Relaxed structures from a DFT study of the C54 TiSi2(001) / 7.7 C atoms per nm² / bcc Mo(110) junction

They can include metastable forms and reference structures, such as a clean host or a free molecule. Learned potentials proposed many of the starting structures, and made any amorphous part.

One of the parted halves (34 Si and 16 Ti atoms), relaxed in r2SCAN with the first 24 atoms held:
50
Lattice="8.2254 0 0 0.3278 9.4739 0 0 0 34" pbc="T T F"
Si 0.713 1.214 6.5
Si 3.481 1.155 6.5
Ti 6.21 1.184 6.507
Si 7.676 3.523 6.5
Ti 2.179 3.553 6.507
Si 4.908 3.582 6.5
Si 3.645 5.892 6.5
Ti 6.374 5.921 6.507
Si 0.877 5.951 6.5
Ti 2.343 8.29 6.507
Si 5.072 8.319 6.5
Si 7.84 8.26 6.5
Ti 0 0 8.623
Si 2.729 0.03 8.63
Si 1.466 2.339 8.63
Ti 4.195 2.368 8.623
Si 6.923 2.398 8.63
Ti 0.164 4.737 8.623
Si 5.661 4.707 8.63
Si 2.893 4.767 8.63
Si 1.63 7.076 8.63
Ti 4.359 7.105 8.623
Si 7.087 7.135 8.63
Si 5.824 9.444 8.63
Si 2.791 2.392 10.72
Ti 8.284 2.37 10.73
Si 1.732 9.449 10.72
Ti 4.463 9.473 10.73
Si 6.879 0.064 10.81
Si 5.541 2.305 10.809
Si 6.972 4.73 10.756
Si 5.776 7.111 10.756
Si 1.503 4.672 10.871
Ti 4.253 4.747 10.871
Ti 0.27 7.095 10.87
Si 3.021 7.171 10.873
Ti 2.097 1.184 12.843
Si 4.766 1.103 12.93
Si 7.654 1.268 12.932
Si 3.403 3.289 12.89
Ti 6.218 3.543 12.929
Si 7.638 5.644 12.9
Si 5.106 6.201 12.901
Ti 6.529 8.299 12.929
Si 1.114 8.555 12.891
Si 0.713 3.425 12.958
Ti 2.259 5.921 13.025
Si 3.81 8.423 12.961
Si 4.222 4.749 14.43
Si 0.3 7.092 14.431

One of the parted halves (6 C, 54 Mo, 6 Si and 4 Ti atoms), relaxed in r2SCAN with the first 22 atoms held:
70
Lattice="8.2254 0 0 0.3278 9.4739 0 0 0 34" pbc="T T F"
Mo 0.723 0.046 24.114
Mo 3.744 0.908 24.114
Mo 6.765 1.769 24.114
Mo 1.56 2.63 24.114
Mo 4.581 3.491 24.114
Mo 7.602 4.353 24.114
Mo 2.398 5.214 24.114
Mo 5.418 6.075 24.114
Mo 8.439 6.936 24.114
Mo 3.235 7.798 24.114
Mo 6.256 8.659 24.114
Mo 2.234 0.477 26.33
Mo 5.254 1.338 26.33
Mo 8.275 2.2 26.33
Mo 3.071 3.061 26.33
Mo 6.092 3.922 26.33
Mo 0.887 4.783 26.33
Mo 3.908 5.645 26.33
Mo 6.929 6.506 26.33
Mo 1.724 7.367 26.33
Mo 4.745 8.228 26.33
Mo 7.766 9.09 26.33
Si 5.383 8.111 14.801
Ti 2.733 8.463 14.916
Si 4.342 3.352 14.993
Si 7.899 7.488 15.036
Si 4.148 0.869 15.204
Ti 5.75 5.556 15.178
Ti 6.614 2.144 15.343
Si 0.374 0.431 15.425
Ti 1.917 2.641 15.481
Si 8.016 4.353 15.565
Mo 6.7 9.289 16.664
Mo 4.228 7.474 16.987
Mo 3.63 4.608 17.183
Mo 1.298 7.834 17.153
Mo 2.427 0.531 17.317
C 5.336 5.737 17.255
Mo 4.409 2.094 17.427
Mo 0.183 2.166 17.424
Mo 7.193 6.555 17.357
C 6.409 1.797 17.46
C 2.214 2.901 17.5
Mo 6.341 3.953 17.55
Mo 1.054 4.832 17.648
C 2.56 6.403 17.954
C 4.612 9.163 18.158
C 7.862 8.422 18.304
Mo 5.417 6.028 19.494
Mo 3.188 7.854 19.539
Mo 6.196 8.624 19.526
Mo 0.637 0.051 19.612
Mo 6.707 1.798 19.596
Mo 1.638 2.616 19.596
Mo 7.668 4.348 19.735
Mo 0.266 6.89 19.738
Mo 3.732 0.943 19.839
Mo 4.579 3.515 19.81
Mo 2.499 5.223 19.828
Mo 6.917 6.532 21.849
Mo 2.209 0.472 21.892
Mo 5.27 1.317 21.921
Mo 8.285 2.186 21.886
Mo 3.065 3.068 21.94
Mo 6.102 3.925 21.887
Mo 0.903 4.765 21.927
Mo 3.927 5.682 21.915
Mo 1.727 7.38 21.894
Mo 4.743 8.211 21.877
Mo 7.754 9.093 21.867

One of the parted halves (32 Si and 16 Ti atoms), relaxed in r2SCAN with the first 24 atoms held:
48
Lattice="8.2254 0 0 0.3278 9.4739 0 0 0 34" pbc="T T F"
Si 0.713 1.214 6.5
Si 3.481 1.155 6.5
Ti 6.21 1.184 6.507
Si 7.676 3.523 6.5
Ti 2.179 3.553 6.507
Si 4.908 3.582 6.5
Si 3.645 5.892 6.5
Ti 6.374 5.921 6.507
Si 0.877 5.951 6.5
Ti 2.343 8.29 6.507
Si 5.072 8.319 6.5
Si 7.84 8.26 6.5
Ti 0 0 8.623
Si 2.729 0.03 8.63
Si 1.466 2.339 8.63
Ti 4.195 2.368 8.623
Si 6.923 2.398 8.63
Ti 0.164 4.737 8.623
Si 5.661 4.707 8.63
Si 2.893 4.767 8.63
Si 1.63 7.076 8.63
Ti 4.359 7.105 8.623
Si 7.087 7.135 8.63
Si 5.824 9.444 8.63
Ti 4.112 0.001 10.827
Si 6.848 0.03 10.766
Si 5.571 2.335 10.768
Ti 0.084 2.368 10.833
Si 2.822 2.407 10.769
Si 1.543 4.709 10.764
Ti 4.278 4.736 10.821
Si 7.013 4.767 10.765
Si 2.981 7.138 10.765
Si 5.732 7.069 10.768
Ti 8.47 7.106 10.828
Si 1.703 9.442 10.767
Si 7.519 1.045 12.906
Ti 2.097 1.19 12.868
Si 4.888 1.313 12.907
Si 3.509 3.44 12.911
Ti 6.299 3.549 12.873
Si 0.875 3.691 12.9
Si 7.685 5.793 12.903
Ti 2.26 5.926 12.877
Si 5.048 6.033 12.907
Si 3.663 8.161 12.901
Ti 6.454 8.283 12.871
Si 1.029 8.42 12.908

One of the parted halves (6 C, 54 Mo, 8 Si and 4 Ti atoms), relaxed in r2SCAN with the first 22 atoms held:
72
Lattice="8.2254 0 0 0.3278 9.4739 0 0 0 34" pbc="T T F"
Mo 0.723 0.046 24.114
Mo 3.744 0.908 24.114
Mo 6.765 1.769 24.114
Mo 1.56 2.63 24.114
Mo 4.581 3.491 24.114
Mo 7.602 4.353 24.114
Mo 2.398 5.214 24.114
Mo 5.418 6.075 24.114
Mo 8.439 6.936 24.114
Mo 3.235 7.798 24.114
Mo 6.256 8.659 24.114
Mo 2.234 0.477 26.33
Mo 5.254 1.338 26.33
Mo 8.275 2.2 26.33
Mo 3.071 3.061 26.33
Mo 6.092 3.922 26.33
Mo 0.887 4.783 26.33
Mo 3.908 5.645 26.33
Mo 6.929 6.506 26.33
Mo 1.724 7.367 26.33
Mo 4.745 8.228 26.33
Mo 7.766 9.09 26.33
Si 3.285 5.16 14.261
Si 4.506 3.244 14.889
Ti 2.817 7.946 14.899
Si 7.821 7.733 15.041
Si 5.416 8.474 14.989
Si 3.65 0.948 15.093
Ti 5.605 5.822 15.115
Ti 6.629 1.898 15.271
Si 1.343 5.776 15.327
Si 0.573 0.386 15.443
Ti 1.951 2.982 15.362
Si 7.778 4.241 15.466
Mo 3.552 4.668 16.944
Mo 6.649 9.348 17.047
Mo 4.291 7.533 17.115
Mo 1.363 7.717 17.158
Mo 2.357 0.566 17.349
Mo 4.336 2.127 17.315
Mo 0.169 2.201 17.307
C 5.287 5.763 17.252
Mo 7.145 6.618 17.344
C 6.365 1.889 17.402
C 2.2 2.963 17.459
Mo 6.288 4.009 17.509
Mo 0.987 4.839 17.637
C 2.627 6.375 18.057
C 4.68 9.32 18.138
C 7.921 8.355 18.36
Mo 6.704 1.795 19.535
Mo 5.425 6.03 19.534
Mo 0.632 0.067 19.602
Mo 1.623 2.638 19.552
Mo 3.199 7.86 19.58
Mo 6.176 8.598 19.61
Mo 7.642 4.336 19.722
Mo 0.273 6.872 19.748
Mo 3.724 0.978 19.823
Mo 4.573 3.516 19.782
Mo 2.509 5.194 19.831
Mo 2.197 0.491 21.885
Mo 5.265 1.321 21.914
Mo 8.273 2.185 21.871
Mo 3.059 3.06 21.938
Mo 6.095 3.916 21.884
Mo 0.899 4.756 21.931
Mo 3.933 5.678 21.917
Mo 6.921 6.52 21.859
Mo 1.734 7.376 21.897
Mo 4.738 8.221 21.893
Mo 7.755 9.096 21.867

One of the parted halves (34 Si and 16 Ti atoms), relaxed in r2SCAN with the first 24 atoms held:
50
Lattice="8.2254 0 0 0.3278 9.4739 0 0 0 34" pbc="T T F"
Si 0.713 1.214 6.5
Si 3.481 1.155 6.5
Ti 6.21 1.184 6.507
Si 7.676 3.523 6.5
Ti 2.179 3.553 6.507
Si 4.908 3.582 6.5
Si 3.645 5.892 6.5
Ti 6.374 5.921 6.507
Si 0.877 5.951 6.5
Ti 2.343 8.29 6.507
Si 5.072 8.319 6.5
Si 7.84 8.26 6.5
Ti 0 0 8.623
Si 2.729 0.03 8.63
Si 1.466 2.339 8.63
Ti 4.195 2.368 8.623
Si 6.923 2.398 8.63
Ti 0.164 4.737 8.623
Si 5.661 4.707 8.63
Si 2.893 4.767 8.63
Si 1.63 7.076 8.63
Ti 4.359 7.105 8.623
Si 7.087 7.135 8.63
Si 5.824 9.444 8.63
Si 5.577 2.355 10.731
Si 1.532 4.681 10.743
Ti 4.277 4.737 10.733
Si 7.021 4.793 10.743
Si 2.976 7.119 10.731
Si 6.855 0.038 10.832
Ti 0.096 2.367 10.791
Si 2.833 2.378 10.844
Si 5.72 7.095 10.844
Ti 8.457 7.107 10.79
Si 1.698 9.436 10.832
Ti 4.113 0 10.872
Ti 6.286 3.62 12.833
Ti 2.267 5.854 12.832
Si 7.473 1.255 12.908
Si 4.935 1.51 12.917
Si 3.599 3.6 12.906
Si 0.86 3.662 12.868
Si 7.694 5.811 12.868
Si 4.954 5.875 12.905
Si 3.619 7.964 12.917
Si 1.08 8.217 12.909
Ti 2.019 1.139 13.022
Ti 6.533 8.335 13.022
Si 4.111 0.001 14.401
Si 0 -0.001 14.672

One of the parted halves (6 C, 54 Mo, 6 Si and 4 Ti atoms), relaxed in r2SCAN with the first 22 atoms held:
70
Lattice="8.2254 0 0 0.3278 9.4739 0 0 0 34" pbc="T T F"
Mo 0.723 0.046 24.114
Mo 3.744 0.908 24.114
Mo 6.765 1.769 24.114
Mo 1.56 2.63 24.114
Mo 4.581 3.491 24.114
Mo 7.602 4.353 24.114
Mo 2.398 5.214 24.114
Mo 5.418 6.075 24.114
Mo 8.439 6.936 24.114
Mo 3.235 7.798 24.114
Mo 6.256 8.659 24.114
Mo 2.234 0.477 26.33
Mo 5.254 1.338 26.33
Mo 8.275 2.2 26.33
Mo 3.071 3.061 26.33
Mo 6.092 3.922 26.33
Mo 0.887 4.783 26.33
Mo 3.908 5.645 26.33
Mo 6.929 6.506 26.33
Mo 1.724 7.367 26.33
Mo 4.745 8.228 26.33
Mo 7.766 9.09 26.33
Ti 2.568 7.974 14.938
Si 4.447 3.488 15.074
Si 2.554 5.221 15.07
Ti 6.583 1.889 15.232
Si 8.131 3.988 15.285
Ti 6.02 5.515 15.253
Si 0.255 6.518 15.293
Si 4.208 0.13 15.362
Si 0.437 0.289 15.467
Ti 2.112 2.576 15.457
Mo 4.216 7.477 16.989
Mo 6.602 9.321 16.987
Mo 1.274 7.862 17.246
Mo 4.426 1.985 17.266
Mo 0.229 2.136 17.311
Mo 3.663 4.609 17.331
C 5.334 5.76 17.276
Mo 2.406 0.509 17.375
C 6.439 1.826 17.397
Mo 6.378 3.938 17.402
Mo 1.006 4.911 17.437
C 2.253 2.848 17.493
Mo 7.118 6.641 17.492
C 2.568 6.405 17.975
C 4.691 9.225 18.143
C 7.887 8.432 18.44
Mo 6.713 1.803 19.531
Mo 1.624 2.654 19.545
Mo 5.412 5.985 19.545
Mo 3.206 7.864 19.501
Mo 6.172 8.605 19.635
Mo 0.638 0.091 19.664
Mo 7.682 4.347 19.677
Mo 3.736 0.974 19.814
Mo 4.591 3.476 19.785
Mo 2.473 5.214 19.805
Mo 0.275 6.882 19.788
Mo 2.207 0.488 21.881
Mo 5.266 1.318 21.917
Mo 8.272 2.204 21.878
Mo 3.062 3.07 21.936
Mo 6.106 3.914 21.867
Mo 0.897 4.756 21.917
Mo 3.919 5.668 21.91
Mo 6.921 6.513 21.873
Mo 1.735 7.378 21.906
Mo 4.734 8.213 21.892
Mo 7.754 9.099 21.886

One of the parted halves (1 C, 33 Si and 16 Ti atoms), relaxed in r2SCAN with the first 24 atoms held:
50
Lattice="8.2254 0 0 0.3278 9.4739 0 0 0 34" pbc="T T F"
Si 0.713 1.214 6.5
Si 3.481 1.155 6.5
Ti 6.21 1.184 6.507
Si 7.676 3.523 6.5
Ti 2.179 3.553 6.507
Si 4.908 3.582 6.5
Si 3.645 5.892 6.5
Ti 6.374 5.921 6.507
Si 0.877 5.951 6.5
Ti 2.343 8.29 6.507
Si 5.072 8.319 6.5
Si 7.84 8.26 6.5
Ti 0 0 8.623
Si 2.729 0.03 8.63
Si 1.466 2.339 8.63
Ti 4.195 2.368 8.623
Si 6.923 2.398 8.63
Ti 0.164 4.737 8.623
Si 5.661 4.707 8.63
Si 2.893 4.767 8.63
Si 1.63 7.076 8.63
Ti 4.359 7.105 8.623
Si 7.087 7.135 8.63
Si 5.824 9.444 8.63
Si 2.834 2.382 10.75
Si 5.718 7.09 10.75
Si 6.866 0.06 10.758
Si 5.581 2.38 10.781
Ti 8.304 2.369 10.787
Si 1.522 4.669 10.835
Ti 4.277 4.736 10.845
Si 7.03 4.802 10.834
Ti 0.248 7.103 10.787
Si 2.972 7.092 10.781
Si 1.687 9.413 10.758
Ti 4.441 9.473 10.804
Ti 2.15 1.086 12.844
Ti 6.405 8.385 12.843
Si 7.584 1.107 12.898
Si 4.945 1.301 12.881
Ti 6.228 3.667 12.948
Ti 2.326 5.803 12.949
Si 3.61 8.169 12.881
Si 0.969 8.366 12.896
Si 3.434 3.215 12.953
Si 0.879 3.417 12.961
Si 7.675 6.051 12.96
Si 5.121 6.254 12.952
C 4.277 4.735 13.299
Si 0.166 4.736 14.694

One of the parted halves (2 C, 33 Si and 16 Ti atoms), relaxed in r2SCAN with the first 24 atoms held:
51
Lattice="8.2254 0 0 0.3278 9.4739 0 0 0 34" pbc="T T F"
Si 0.713 1.214 6.5
Si 3.481 1.155 6.5
Ti 6.21 1.184 6.507
Si 7.676 3.523 6.5
Ti 2.179 3.553 6.507
Si 4.908 3.582 6.5
Si 3.645 5.892 6.5
Ti 6.374 5.921 6.507
Si 0.877 5.951 6.5
Ti 2.343 8.29 6.507
Si 5.072 8.319 6.5
Si 7.84 8.26 6.5
Ti 0 0 8.623
Si 2.729 0.03 8.63
Si 1.466 2.339 8.63
Ti 4.195 2.368 8.623
Si 6.923 2.398 8.63
Ti 0.164 4.737 8.623
Si 5.661 4.707 8.63
Si 2.893 4.767 8.63
Si 1.63 7.076 8.63
Ti 4.359 7.105 8.623
Si 7.087 7.135 8.63
Si 5.824 9.444 8.63
Si 2.834 2.378 10.732
Si 5.719 7.098 10.732
Ti 4.113 0.001 10.845
Si 6.862 0.09 10.784
Ti 0.088 2.365 10.786
Si 5.595 2.397 10.762
Si 1.518 4.667 10.847
Ti 4.277 4.737 10.837
Si 7.036 4.808 10.847
Si 2.958 7.078 10.762
Ti 8.465 7.11 10.786
Si 1.691 9.385 10.784
Ti 2.222 1.065 12.842
Ti 6.331 8.411 12.841
Si 7.657 1.117 12.947
Si 5.088 1.441 12.926
Si 3.399 3.262 12.904
Si 5.155 6.213 12.904
Si 3.465 8.035 12.927
Si 0.896 8.359 12.947
Si 0.85 3.376 12.994
Ti 6.221 3.7 12.976
Ti 2.332 5.776 12.976
Si 7.703 6.101 12.994
C 4.112 0.001 13.267
C 4.276 4.738 13.309
Si 8.388 4.738 14.707

One of the parted halves (4 C, 54 Mo, 7 Si and 4 Ti atoms), relaxed in r2SCAN with the first 22 atoms held:
69
Lattice="8.2254 0 0 0.3278 9.4739 0 0 0 34" pbc="T T F"
Mo 0.723 0.046 24.114
Mo 3.744 0.908 24.114
Mo 6.765 1.769 24.114
Mo 1.56 2.63 24.114
Mo 4.581 3.491 24.114
Mo 7.602 4.353 24.114
Mo 2.398 5.214 24.114
Mo 5.418 6.075 24.114
Mo 8.439 6.936 24.114
Mo 3.235 7.798 24.114
Mo 6.256 8.659 24.114
Mo 2.234 0.477 26.33
Mo 5.254 1.338 26.33
Mo 8.275 2.2 26.33
Mo 3.071 3.061 26.33
Mo 6.092 3.922 26.33
Mo 0.887 4.783 26.33
Mo 3.908 5.645 26.33
Mo 6.929 6.506 26.33
Mo 1.724 7.367 26.33
Mo 4.745 8.228 26.33
Mo 7.766 9.09 26.33
Si 4.265 2.802 14.532
Si 0.512 7.454 15.028
Si 5.606 7.882 15.119
Ti 2.943 8.136 15.11
Ti 6.596 2.225 15.265
Ti 1.917 3.124 15.418
Si 7.76 4.565 15.422
Ti 4.92 5.277 15.449
Si 4.315 0.535 15.466
Si 2.271 5.729 15.496
Si 0.582 0.403 15.591
Mo 7.155 6.782 16.824
Mo 6.434 0.092 17.081
Mo 4.295 2.448 17.147
Mo 2.386 0.689 17.407
C 6.324 2.113 17.371
Mo 0.172 2.272 17.357
Mo 1.624 7.464 17.446
C 2.212 3.034 17.462
C 5.299 6.026 17.463
Mo 4.538 7.977 17.459
Mo 6.344 4.204 17.62
Mo 0.872 4.835 17.587
Mo 3.526 4.944 17.611
C 7.986 8.264 18.183
Mo 0.638 0.067 19.51
Mo 6.714 1.794 19.51
Mo 1.675 2.664 19.557
Mo 5.354 6.08 19.603
Mo 6.284 8.621 19.602
Mo 3.796 0.871 19.668
Mo 8.41 6.863 19.741
Mo 3.179 7.835 19.683
Mo 4.61 3.49 19.83
Mo 7.645 4.344 19.805
Mo 2.385 5.292 19.855
Mo 2.226 0.499 21.846
Mo 5.265 1.303 21.882
Mo 8.281 2.168 21.859
Mo 3.071 3.048 21.906
Mo 6.096 3.912 21.918
Mo 0.896 4.763 21.945
Mo 3.917 5.663 21.939
Mo 6.918 6.52 21.903
Mo 1.702 7.415 21.911
Mo 4.746 8.225 21.888
Mo 7.764 9.109 21.855

One of the parted halves (33 Si and 16 Ti atoms), relaxed in r2SCAN with the first 24 atoms held:
49
Lattice="8.2254 0 0 0.3278 9.4739 0 0 0 34" pbc="T T F"
Si 0.713 1.214 6.5
Si 3.481 1.155 6.5
Ti 6.21 1.184 6.507
Si 7.676 3.523 6.5
Ti 2.179 3.553 6.507
Si 4.908 3.582 6.5
Si 3.645 5.892 6.5
Ti 6.374 5.921 6.507
Si 0.877 5.951 6.5
Ti 2.343 8.29 6.507
Si 5.072 8.319 6.5
Si 7.84 8.26 6.5
Ti 0 0 8.623
Si 2.729 0.03 8.63
Si 1.466 2.339 8.63
Ti 4.195 2.368 8.623
Si 6.923 2.398 8.63
Ti 0.164 4.737 8.623
Si 5.661 4.707 8.63
Si 2.893 4.767 8.63
Si 1.63 7.076 8.63
Ti 4.359 7.105 8.623
Si 7.087 7.135 8.63
Si 5.824 9.444 8.63
Si 6.87 0.056 10.763
Ti 0.085 2.371 10.792
Si 2.833 2.39 10.753
Si 5.598 2.404 10.77
Si 1.518 4.685 10.814
Ti 4.276 4.738 10.795
Si 7.035 4.79 10.814
Si 2.955 7.072 10.77
Si 5.72 7.086 10.753
Ti 8.468 7.104 10.793
Si 1.683 9.421 10.762
Ti 4.113 0.001 10.859
Ti 2.215 1.094 12.84
Ti 6.338 8.382 12.839
Si 7.593 1.089 12.88
Si 4.985 1.426 12.902
Si 3.497 3.391 12.867
Si 5.054 6.086 12.868
Si 3.567 8.05 12.903
Si 0.961 8.39 12.879
Si 0.94 3.432 12.953
Ti 6.367 3.622 12.951
Ti 2.184 5.853 12.952
Si 7.611 6.043 12.952
Si 8.385 4.737 14.668

One of the parted halves (6 C, 54 Mo, 7 Si and 4 Ti atoms), relaxed in r2SCAN with the first 22 atoms held:
71
Lattice="8.2254 0 0 0.3278 9.4739 0 0 0 34" pbc="T T F"
Mo 0.723 0.046 24.114
Mo 3.744 0.908 24.114
Mo 6.765 1.769 24.114
Mo 1.56 2.63 24.114
Mo 4.581 3.491 24.114
Mo 7.602 4.353 24.114
Mo 2.398 5.214 24.114
Mo 5.418 6.075 24.114
Mo 8.439 6.936 24.114
Mo 3.235 7.798 24.114
Mo 6.256 8.659 24.114
Mo 2.234 0.477 26.33
Mo 5.254 1.338 26.33
Mo 8.275 2.2 26.33
Mo 3.071 3.061 26.33
Mo 6.092 3.922 26.33
Mo 0.887 4.783 26.33
Mo 3.908 5.645 26.33
Mo 6.929 6.506 26.33
Mo 1.724 7.367 26.33
Mo 4.745 8.228 26.33
Mo 7.766 9.09 26.33
Ti 2.675 8.331 14.829
Si 5.317 8.164 14.852
Si 4.261 3.324 14.983
Si 7.704 7.534 14.992
Si 4.027 0.897 15.176
Ti 5.45 5.602 15.199
Ti 6.549 2.155 15.318
Si 0.328 0.439 15.397
Ti 1.844 2.716 15.45
Si 7.85 4.371 15.519
Si 2.438 5.902 15.483
Mo 6.623 9.3 16.717
Mo 4.167 7.447 17.044
Mo 1.228 7.809 17.049
Mo 2.363 0.534 17.281
Mo 3.608 4.568 17.334
C 5.287 5.726 17.322
Mo 7.118 6.571 17.323
C 6.364 1.821 17.439
Mo 4.37 2.051 17.416
Mo 0.142 2.17 17.4
C 2.159 2.881 17.461
Mo 1.018 4.927 17.51
Mo 6.329 3.958 17.57
C 2.447 6.465 18.116
C 4.585 9.19 18.151
C 7.838 8.412 18.288
Mo 5.4 6.026 19.524
Mo 6.174 8.614 19.522
Mo 0.614 0.061 19.589
Mo 6.702 1.794 19.58
Mo 1.64 2.651 19.551
Mo 3.182 7.873 19.576
Mo 7.663 4.347 19.727
Mo 0.294 6.884 19.682
Mo 3.712 0.955 19.832
Mo 4.592 3.495 19.84
Mo 2.481 5.197 19.856
Mo 6.921 6.535 21.845
Mo 2.198 0.485 21.888
Mo 5.268 1.311 21.921
Mo 8.286 2.188 21.874
Mo 6.106 3.922 21.895
Mo 0.895 4.768 21.924
Mo 3.924 5.679 21.927
Mo 1.72 7.386 21.892
Mo 4.737 8.213 21.88
Mo 7.751 9.089 21.852
Mo 3.063 3.06 21.954

One of the parted halves (1 C, 33 Si and 16 Ti atoms), relaxed in r2SCAN with the first 24 atoms held:
50
Lattice="8.2254 0 0 0.3278 9.4739 0 0 0 34" pbc="T T F"
Si 0.713 1.214 6.5
Si 3.481 1.155 6.5
Ti 6.21 1.184 6.507
Si 7.676 3.523 6.5
Ti 2.179 3.553 6.507
Si 4.908 3.582 6.5
Si 3.645 5.892 6.5
Ti 6.374 5.921 6.507
Si 0.877 5.951 6.5
Ti 2.343 8.29 6.507
Si 5.072 8.319 6.5
Si 7.84 8.26 6.5
Ti 0 0 8.623
Si 2.729 0.03 8.63
Si 1.466 2.339 8.63
Ti 4.195 2.368 8.623
Si 6.923 2.398 8.63
Ti 0.164 4.737 8.623
Si 5.661 4.707 8.63
Si 2.893 4.767 8.63
Si 1.63 7.076 8.63
Ti 4.359 7.105 8.623
Si 7.087 7.135 8.63
Si 5.824 9.444 8.63
Si 2.83 2.4 10.745
Ti 4.107 0.013 10.806
Si 6.864 0.074 10.763
Ti 0.089 2.368 10.768
Si 5.597 2.366 10.771
Si 1.519 4.688 10.806
Ti 4.288 4.763 10.828
Ti 0.247 7.074 10.785
Si 2.97 7.074 10.774
Si 5.751 7.115 10.781
Si 1.68 9.402 10.754
Si 7.012 4.76 10.858
Ti 2.169 1.099 12.81
Si 7.799 1.042 12.883
Si 4.744 1.384 12.876
Si 3.433 3.41 12.877
Si 0.954 3.471 12.919
Ti 2.192 5.87 12.948
Si 5.043 6.183 12.912
Si 3.555 8.137 12.889
Si 0.983 8.329 12.902
Ti 6.394 8.528 12.937
Si 7.6 6.055 12.97
Ti 6.464 3.363 13.059
C 6.269 1.241 13.809
Si 8.377 4.719 14.672

One of the parted halves (5 C, 54 Mo, 7 Si and 4 Ti atoms), relaxed in r2SCAN with the first 22 atoms held:
70
Lattice="8.2254 0 0 0.3278 9.4739 0 0 0 34" pbc="T T F"
Mo 0.723 0.046 24.114
Mo 3.744 0.908 24.114
Mo 6.765 1.769 24.114
Mo 1.56 2.63 24.114
Mo 4.581 3.491 24.114
Mo 7.602 4.353 24.114
Mo 2.398 5.214 24.114
Mo 5.418 6.075 24.114
Mo 8.439 6.936 24.114
Mo 3.235 7.798 24.114
Mo 6.256 8.659 24.114
Mo 2.234 0.477 26.33
Mo 5.254 1.338 26.33
Mo 8.275 2.2 26.33
Mo 3.071 3.061 26.33
Mo 6.092 3.922 26.33
Mo 0.887 4.783 26.33
Mo 3.908 5.645 26.33
Mo 6.929 6.506 26.33
Mo 1.724 7.367 26.33
Mo 4.745 8.228 26.33
Mo 7.766 9.09 26.33
Si 4.247 2.715 14.457
Si 5.923 7.701 14.925
Ti 2.672 8.201 15.028
Si 8.373 7.639 15.118
Si 4.323 0.369 15.151
Ti 6.571 2.147 15.26
Ti 1.925 3.026 15.401
Ti 5.04 5.082 15.378
Si 0.523 0.534 15.481
Si 7.727 4.462 15.473
Si 2.397 5.754 15.597
Mo 6.654 9.431 16.932
Mo 4.318 2.186 17.042
Mo 7.13 6.622 17.132
Mo 4.389 7.615 17.067
Mo 2.389 0.561 17.33
C 6.339 1.959 17.397
Mo 0.164 2.205 17.388
C 2.233 2.891 17.433
C 5.259 5.774 17.411
Mo 1.587 7.401 17.447
Mo 6.314 4.014 17.645
Mo 3.513 4.707 17.647
Mo 0.892 4.784 17.557
C 4.733 9.411 18.047
C 7.977 8.295 18.198
Mo 1.668 2.628 19.538
Mo 6.229 8.614 19.503
Mo 0.645 0.024 19.555
Mo 6.753 1.764 19.559
Mo 5.357 6.045 19.551
Mo 3.205 7.843 19.619
Mo 8.43 6.85 19.74
Mo 3.768 0.957 19.791
Mo 4.607 3.452 19.835
Mo 7.644 4.332 19.785
Mo 2.387 5.295 19.844
Mo 7.758 9.089 21.848
Mo 2.208 0.491 21.869
Mo 5.276 1.298 21.907
Mo 8.284 2.167 21.861
Mo 3.056 3.076 21.923
Mo 6.094 3.916 21.91
Mo 0.895 4.758 21.937
Mo 3.922 5.671 21.923
Mo 6.908 6.524 21.887
Mo 1.718 7.408 21.902
Mo 4.746 8.221 21.869

One of the parted halves (2 C, 33 Si and 16 Ti atoms), relaxed in r2SCAN with the first 24 atoms held:
51
Lattice="8.2254 0 0 0.3278 9.4739 0 0 0 34" pbc="T T F"
Si 0.713 1.214 6.5
Si 3.481 1.155 6.5
Ti 6.21 1.184 6.507
Si 7.676 3.523 6.5
Ti 2.179 3.553 6.507
Si 4.908 3.582 6.5
Si 3.645 5.892 6.5
Ti 6.374 5.921 6.507
Si 0.877 5.951 6.5
Ti 2.343 8.29 6.507
Si 5.072 8.319 6.5
Si 7.84 8.26 6.5
Ti 0 0 8.623
Si 2.729 0.03 8.63
Si 1.466 2.339 8.63
Ti 4.195 2.368 8.623
Si 6.923 2.398 8.63
Ti 0.164 4.737 8.623
Si 5.661 4.707 8.63
Si 2.893 4.767 8.63
Si 1.63 7.076 8.63
Ti 4.359 7.105 8.623
Si 7.087 7.135 8.63
Si 5.824 9.444 8.63
Si 2.834 2.378 10.733
Si 5.719 7.098 10.733
Ti 4.113 0.001 10.845
Si 6.861 0.09 10.783
Ti 0.088 2.365 10.786
Si 5.594 2.397 10.762
Si 1.517 4.667 10.848
Ti 4.276 4.738 10.838
Si 7.036 4.807 10.846
Si 2.958 7.079 10.761
Ti 8.465 7.111 10.786
Si 1.692 9.385 10.784
Ti 2.222 1.064 12.842
Ti 6.332 8.411 12.841
Si 7.656 1.116 12.945
Si 5.087 1.44 12.926
Si 3.4 3.261 12.905
Si 5.157 6.213 12.904
Si 3.468 8.034 12.926
Si 0.898 8.36 12.945
Si 0.851 3.375 12.993
Ti 6.221 3.699 12.975
Ti 2.333 5.776 12.976
Si 7.703 6.098 12.991
C 4.113 0.001 13.269
C 4.276 4.738 13.307
Si 0.165 4.738 14.705
